Relaxed structures: Fm-3m MgS(100) on Pnma YFeO3(100)

6 cells of MgS(100) on 2 of YFeO3(100), with [001] along [001]; the film is strained by +1.4% and −2.6% in the plane and +0.6% along its normal. The learned potential PET-MAD placed the film on the substrate, for up to three pairs of terminations. DFT then relaxed up to 6 Å on each side of the interface, with the rest of the substrate held and the rest of the film rigid, and the same atoms of each slab alone.

The interface (32 Fe, 42 Mg, 96 O, 42 S and 32 Y atoms), relaxed in r2SCAN+rVV10:
244
Lattice="5.2531 0 0 0 15.1357 0 0 0 53.76" pbc="T T F"
O 4.383 0.147 7.281
O 4.384 3.639 7.28
O 4.383 7.715 7.281
O 4.384 11.207 7.28
O 2.104 1.893 7.895
Y 5.132 5.677 7.904
O 2.104 9.461 7.895
Y 5.132 13.245 7.904
O 2.956 5.675 8.226
O 2.956 13.242 8.226
Fe 2.768 0.129 8.251
Fe 2.768 3.657 8.251
Fe 2.768 7.697 8.251
Fe 2.768 11.225 8.251
Y 5.227 1.895 8.379
Y 5.227 9.463 8.379
O 1.089 4.178 9.223
O 1.091 7.174 9.222
O 1.089 11.746 9.223
O 1.091 14.741 9.222
O 3.648 0.385 9.928
O 3.651 3.394 9.925
O 3.648 7.953 9.928
O 3.651 10.962 9.925
Y 2.499 5.676 10.519
Y 2.499 13.244 10.519
O 0.587 1.892 10.677
O 0.587 9.46 10.677
Fe 0.037 0.031 10.904
Fe 0.037 3.754 10.905
Fe 0.037 7.599 10.904
Fe 0.037 11.322 10.905
O 4.733 5.676 11.024
O 4.733 13.244 11.024
Y 2.74 1.891 11.319
Y 2.74 9.459 11.319
O 1.603 4.21 12.029
O 1.602 7.141 12.029
O 1.603 11.778 12.029
O 1.602 14.708 12.029
O 4.244 0.429 12.594
O 4.244 3.355 12.594
O 4.244 7.997 12.594
O 4.244 10.923 12.594
Y 0.099 5.676 13.295
Y 0.099 13.244 13.295
O 2.045 1.892 13.47
O 2.045 9.46 13.47
Fe 2.627 0 13.687
Fe 2.627 3.784 13.687
Fe 2.627 7.568 13.687
Fe 2.627 11.352 13.687
O 3.208 5.676 13.904
O 3.208 13.244 13.904
Y 5.154 1.892 14.079
Y 5.154 9.46 14.079
O 1.009 4.213 14.78
O 1.009 7.139 14.78
O 1.009 11.781 14.78
O 1.009 14.707 14.78
O 3.636 0.429 15.388
O 3.636 3.355 15.388
O 3.636 7.997 15.388
O 3.636 10.923 15.388
Y 2.527 5.676 16.089
Y 2.527 13.244 16.089
O 0.582 1.892 16.264
O 0.582 9.46 16.264
Fe 0 0 16.481
Fe 0 3.784 16.481
Fe 0 7.568 16.481
Fe 0 11.352 16.481
O 4.672 5.676 16.698
O 4.672 13.244 16.698
Y 2.726 1.892 16.873
Y 2.726 9.46 16.873
O 1.617 4.213 17.574
O 1.617 7.139 17.574
O 1.617 11.781 17.574
O 1.617 14.707 17.574
O 4.244 0.429 18.183
O 4.244 3.355 18.183
O 4.244 7.997 18.183
O 4.244 10.923 18.183
Y 0.099 5.676 18.883
Y 0.099 13.244 18.883
O 2.045 1.892 19.058
O 2.045 9.46 19.058
Fe 2.627 0 19.275
Fe 2.627 3.784 19.275
Fe 2.627 7.568 19.275
Fe 2.627 11.352 19.275
O 3.208 5.676 19.492
O 3.208 13.244 19.492
Y 5.154 1.892 19.668
Y 5.154 9.46 19.668
O 1.009 4.213 20.368
O 1.009 7.139 20.368
O 1.009 11.781 20.368
O 1.009 14.707 20.368
O 3.636 0.429 20.977
O 3.636 3.355 20.977
O 3.636 7.997 20.977
O 3.636 10.923 20.977
Y 2.527 5.676 21.677
Y 2.527 13.244 21.677
O 0.582 1.892 21.852
O 0.582 9.46 21.852
Fe 0 0 22.07
Fe 0 3.784 22.07
Fe 0 7.568 22.07
Fe 0 11.352 22.07
O 4.672 5.676 22.287
O 4.672 13.244 22.287
Y 2.726 1.892 22.462
Y 2.726 9.46 22.462
O 1.617 4.213 23.162
O 1.617 7.139 23.162
O 1.617 11.781 23.162
O 1.617 14.707 23.162
O 4.247 0.499 23.732
O 4.247 10.852 23.733
O 4.233 3.414 23.813
O 4.233 7.937 23.813
Y 0.137 13.243 24.399
Y 0.072 5.676 24.481
O 2.05 1.926 24.676
O 2.05 9.426 24.676
Fe 2.672 0.035 24.799
Fe 2.672 11.316 24.799
O 3.236 13.243 24.889
Fe 2.62 3.808 24.952
Fe 2.62 7.544 24.953
Y 5.133 1.941 25.287
O 3.204 5.676 25.27
Y 5.133 9.41 25.288
O 1.04 11.756 25.792
O 1.04 14.73 25.792
O 0.954 4.217 26.016
O 0.954 7.135 26.017
O 3.662 0.389 26.521
O 3.662 10.962 26.522
O 3.656 3.301 26.662
O 3.656 8.05 26.663
Y 2.675 13.243 27.045
O 0.454 1.762 27.497
Y 2.466 5.676 27.495
O 0.453 9.589 27.499
Fe 0.155 11.524 27.458
Fe 0.155 14.964 27.458
O 4.731 13.244 27.666
Fe 0 3.772 27.766
Fe 0 7.579 27.768
Y 2.583 1.748 28.052
Y 2.583 9.603 28.053
O 4.6 5.675 28.277
O 1.756 11.836 28.431
O 1.757 14.651 28.43
O 1.717 3.795 28.613
O 1.717 7.555 28.614
Mg 1.653 13.244 29.989
S 4.33 3.039 30.211
S 4.331 8.308 30.213
Mg 4.473 5.674 30.4
Mg 1.682 3.308 30.656
Mg 1.683 8.039 30.656
S 4.377 13.241 30.703
S 1.838 0.812 30.86
S 1.809 5.674 30.928
S 1.839 10.535 30.859
Mg 4.497 0.599 31.024
Mg 4.498 10.748 31.025
S 4.42 5.674 33.289
Mg 4.403 13.242 33.33
Mg 1.816 0.621 33.395
S 4.435 0.685 33.449
S 1.772 3.164 33.399
Mg 1.795 5.674 33.411
S 1.772 8.184 33.4
Mg 1.817 10.727 33.395
S 4.435 10.663 33.449
S 1.783 13.241 33.421
Mg 4.39 3.199 33.487
Mg 4.389 8.149 33.487
S 1.789 0.629 36.019
Mg 4.416 0.629 36.019
Mg 1.789 3.151 36.019
S 4.416 3.151 36.019
S 1.789 5.674 36.019
Mg 4.416 5.674 36.019
Mg 1.789 8.197 36.019
S 4.416 8.197 36.019
S 1.789 10.719 36.019
Mg 4.416 10.719 36.019
Mg 1.789 13.242 36.019
S 4.416 13.242 36.019
Mg 1.789 0.629 38.625
S 4.416 0.629 38.625
S 1.789 3.151 38.625
Mg 4.416 3.151 38.625
Mg 1.789 5.674 38.625
S 4.416 5.674 38.625
S 1.789 8.197 38.625
Mg 4.416 8.197 38.625
Mg 1.789 10.719 38.625
S 4.416 10.719 38.625
S 1.789 13.242 38.625
Mg 4.416 13.242 38.625
S 1.789 0.629 41.231
Mg 4.416 0.629 41.231
Mg 1.789 3.151 41.231
S 4.416 3.151 41.231
S 1.789 5.674 41.231
Mg 4.416 5.674 41.231
Mg 1.789 8.197 41.231
S 4.416 8.197 41.231
S 1.789 10.719 41.231
Mg 4.416 10.719 41.231
Mg 1.789 13.242 41.231
S 4.416 13.242 41.231
S 4.416 0.626 43.805
S 1.789 3.149 43.805
S 4.416 5.672 43.805
S 1.789 8.194 43.805
S 4.416 10.717 43.805
S 1.789 13.239 43.805
Mg 1.792 0.627 43.887
Mg 4.418 3.15 43.887
Mg 1.792 5.672 43.887
Mg 4.418 8.195 43.887
Mg 1.792 10.718 43.887
Mg 4.418 13.24 43.887
Mg 4.415 0.627 46.32
Mg 1.789 3.15 46.32
Mg 4.415 5.672 46.32
Mg 1.789 8.195 46.32
Mg 4.415 10.717 46.32
Mg 1.789 13.24 46.32
S 1.79 0.626 46.508
S 4.416 3.148 46.508
S 1.79 5.671 46.508
S 4.416 8.194 46.508
S 1.79 10.716 46.508
S 4.416 13.239 46.508

The strained slab of Fm-3m MgS(100) alone (42 Mg and 42 S atoms), relaxed in r2SCAN+rVV10:
84
Lattice="5.2531 0 0 0 15.1357 0 0 0 28.8" pbc="T T F"
S 1.783 0.627 6.504
S 4.41 3.15 6.504
S 1.784 5.672 6.504
S 4.41 8.195 6.504
S 1.784 10.717 6.504
S 4.41 13.24 6.504
Mg 4.41 0.627 6.696
Mg 1.783 3.15 6.697
Mg 4.409 5.672 6.696
Mg 1.783 8.195 6.696
Mg 4.41 10.717 6.696
Mg 1.786 13.24 6.696
Mg 1.783 0.628 9.141
Mg 4.41 3.151 9.14
Mg 1.783 5.673 9.141
Mg 4.41 8.196 9.141
Mg 1.783 10.719 9.14
Mg 4.41 13.241 9.14
S 4.41 0.628 9.207
S 1.783 3.151 9.207
S 4.41 5.673 9.207
S 1.783 8.196 9.207
S 4.41 10.718 9.207
S 1.783 13.241 9.207
S 1.783 0.631 11.795
Mg 4.409 0.631 11.795
Mg 1.783 3.153 11.795
S 4.409 3.153 11.795
S 1.783 5.676 11.795
Mg 4.409 5.676 11.795
Mg 1.783 8.198 11.795
S 4.409 8.198 11.795
S 1.783 10.721 11.795
Mg 4.409 10.721 11.795
Mg 1.783 13.244 11.795
S 4.409 13.244 11.795
Mg 1.783 0.631 14.401
S 4.409 0.631 14.401
S 1.783 3.153 14.401
Mg 4.409 3.153 14.401
Mg 1.783 5.676 14.401
S 4.409 5.676 14.401
S 1.783 8.198 14.401
Mg 4.409 8.198 14.401
Mg 1.783 10.721 14.401
S 4.409 10.721 14.401
S 1.783 13.244 14.401
Mg 4.409 13.244 14.401
S 1.783 0.631 17.007
Mg 4.409 0.631 17.007
Mg 1.783 3.153 17.007
S 4.409 3.153 17.007
S 1.783 5.676 17.007
Mg 4.409 5.676 17.007
Mg 1.783 8.198 17.007
S 4.409 8.198 17.007
S 1.783 10.721 17.007
Mg 4.409 10.721 17.007
Mg 1.783 13.244 17.007
S 4.409 13.244 17.007
S 4.409 0.628 19.581
S 1.783 3.151 19.581
S 4.409 5.674 19.581
S 1.783 8.196 19.581
S 4.409 10.719 19.581
S 1.783 13.241 19.581
Mg 1.785 0.629 19.663
Mg 4.412 3.152 19.663
Mg 1.785 5.674 19.663
Mg 4.412 8.197 19.663
Mg 1.785 10.72 19.663
Mg 4.412 13.242 19.663
Mg 4.409 0.629 22.096
Mg 1.782 3.151 22.096
Mg 4.409 5.674 22.096
Mg 1.782 8.197 22.096
Mg 4.409 10.719 22.096
Mg 1.782 13.242 22.096
S 1.783 0.628 22.284
S 4.41 3.151 22.284
S 1.783 5.673 22.284
S 4.41 8.196 22.284
S 1.783 10.718 22.284
S 4.41 13.241 22.284
